Relaxed structures from a DFT study of BCl adsorbed on Mo(110) precovered with 23.2 B per nm²

They can include metastable forms and reference structures, such as a clean host or a free molecule. Learned potentials proposed many of the starting structures, and made any amorphous part.

A slab (B27ClMo64), relaxed in rev-vdW-DF2 with the first 32 atoms held:
92
Lattice="10.9074 0 0 -3.6358 10.2836 0 0 0 25" pbc="T T F"
Mo 0 0 6
Mo 2.727 0 6
Mo 5.454 0 6
Mo 8.181 0 6
Mo -0.909 2.571 6
Mo 1.818 2.571 6
Mo 4.545 2.571 6
Mo 7.272 2.571 6
Mo -1.818 5.142 6
Mo 0.909 5.142 6
Mo 3.636 5.142 6
Mo 6.363 5.142 6
Mo -2.727 7.713 6
Mo 0 7.713 6
Mo 2.727 7.713 6
Mo 5.454 7.713 6
Mo 0.909 1.285 8.226
Mo 3.636 1.285 8.226
Mo 6.363 1.285 8.226
Mo 9.089 1.285 8.226
Mo 0 3.856 8.226
Mo 2.727 3.856 8.226
Mo 5.454 3.856 8.226
Mo 8.181 3.856 8.226
Mo -0.909 6.427 8.226
Mo 1.818 6.427 8.226
Mo 4.545 6.427 8.226
Mo 7.272 6.427 8.226
Mo -1.818 8.998 8.226
Mo 0.909 8.998 8.226
Mo 3.636 8.998 8.226
Mo 6.363 8.998 8.226
Mo 4.552 2.589 10.319
Mo 6.348 5.13 10.319
Mo -2.712 7.725 10.32
Mo -0.916 10.266 10.319
Mo 10.886 0.015 10.528
Mo 1.759 2.605 10.475
Mo 7.293 2.556 10.528
Mo -1.766 5.097 10.475
Mo 0.888 5.113 10.52
Mo 3.588 5.176 10.479
Mo 0.048 7.679 10.479
Mo 2.748 7.742 10.52
Mo 5.402 7.757 10.475
Mo 1.877 10.25 10.475
Mo 8.189 0.012 10.609
Mo 9.99 2.559 10.609
Mo 3.636 1.285 12.294
Mo 7.272 6.427 12.294
Mo 5.344 3.934 12.484
Mo -1.708 8.921 12.484
Mo 1.818 6.428 12.638
Mo 1.008 1.204 12.819
Mo 6.264 1.367 12.819
Mo 2.806 3.719 12.842
Mo 8.071 3.922 12.819
Mo 4.701 6.398 12.843
Mo -1.065 6.457 12.842
Mo 6.473 8.933 12.819
Mo 0.83 9.135 12.842
Mo -0.007 3.847 12.914
Mo 3.643 9.008 12.915
Mo 9.089 1.286 12.98
B 2.699 0.114 14.073
B 4.572 2.457 14.073
B 6.479 5.154 14.073
B 8.065 7.701 14.073
B 6.304 3.255 14.339
B 3.095 5.524 14.289
B 0.541 7.33 14.29
B -2.668 9.6 14.339
B 4.374 0.704 14.414
B 2.897 1.867 14.414
B 8.067 5.925 14.414
B 6.477 6.929 14.414
B 10.512 0.28 14.542
B 7.667 2.292 14.543
B 1.425 2.825 14.539
B 1.631 4.69 14.51
B -1.447 4.856 14.538
B 0.243 5.672 14.51
B 3.393 7.183 14.51
B 5.084 7.999 14.539
B 2.006 8.165 14.511
B 2.211 10.03 14.539
B 7.461 0.467 14.594
B -0.19 2.105 14.594
B 9.319 3.094 14.594
B 5.225 9.761 14.594
B 1.819 6.429 15.373
Cl 1.821 6.43 17.174

A slab (B27ClMo64), relaxed in rev-vdW-DF2 with the first 32 atoms held:
92
Lattice="10.9074 0 0 -3.6358 10.2836 0 0 0 25" pbc="T T F"
Mo 0 0 6
Mo 2.727 0 6
Mo 5.454 0 6
Mo 8.181 0 6
Mo -0.909 2.571 6
Mo 1.818 2.571 6
Mo 4.545 2.571 6
Mo 7.272 2.571 6
Mo -1.818 5.142 6
Mo 0.909 5.142 6
Mo 3.636 5.142 6
Mo 6.363 5.142 6
Mo -2.727 7.713 6
Mo 0 7.713 6
Mo 2.727 7.713 6
Mo 5.454 7.713 6
Mo 0.909 1.285 8.226
Mo 3.636 1.285 8.226
Mo 6.363 1.285 8.226
Mo 9.089 1.285 8.226
Mo 0 3.856 8.226
Mo 2.727 3.856 8.226
Mo 5.454 3.856 8.226
Mo 8.181 3.856 8.226
Mo -0.909 6.427 8.226
Mo 1.818 6.427 8.226
Mo 4.545 6.427 8.226
Mo 7.272 6.427 8.226
Mo -1.818 8.998 8.226
Mo 0.909 8.998 8.226
Mo 3.636 8.998 8.226
Mo 6.363 8.998 8.226
Mo 4.55 2.587 10.309
Mo 6.35 5.128 10.309
Mo -2.712 7.73 10.331
Mo -0.922 10.264 10.323
Mo 10.892 0.01 10.537
Mo 1.75 2.609 10.477
Mo 7.296 2.556 10.516
Mo -1.765 5.094 10.472
Mo 3.577 5.181 10.47
Mo 0.05 7.679 10.48
Mo 2.739 7.74 10.537
Mo 5.408 7.766 10.467
Mo 1.879 10.258 10.465
Mo 8.189 0.01 10.602
Mo 9.994 2.556 10.604
Mo 0.893 5.125 10.557
Mo 3.623 1.307 12.284
Mo 7.257 6.419 12.29
Mo 5.338 3.917 12.447
Mo -1.692 8.895 12.523
Mo 0.996 1.174 12.817
Mo 6.257 1.374 12.823
Mo 2.8 3.727 12.847
Mo 8.073 3.904 12.79
Mo -1.068 6.431 12.829
Mo 1.849 6.427 12.77
Mo 4.658 6.397 12.76
Mo 6.477 8.91 12.85
Mo 0.857 9.15 12.775
Mo 0.005 3.859 12.931
Mo 3.636 9.031 12.91
Mo 9.088 1.286 12.965
B 6.476 5.12 14.042
B 2.707 0.128 14.067
B 4.573 2.477 14.067
B 8.036 7.681 14.098
B 6.298 3.269 14.322
B 0.472 7.39 14.272
B 4.374 0.732 14.406
B 2.9 1.879 14.413
B 3.204 5.567 14.353
B 8.053 5.909 14.408
B 6.417 6.89 14.387
B -2.681 9.587 14.351
B 10.504 0.279 14.548
B 7.668 2.3 14.533
B 1.427 2.84 14.518
B 1.641 4.737 14.521
B -1.446 4.854 14.524
B 0.243 5.686 14.534
B 3.343 7.32 14.544
B 1.933 8.249 14.532
B 2.192 10.039 14.523
B 7.469 0.485 14.582
B -0.192 2.103 14.579
B 9.314 3.085 14.579
B 5.002 8 14.589
B 5.22 9.786 14.593
B 4.531 6.431 15.339
Cl 4.912 5.729 16.912
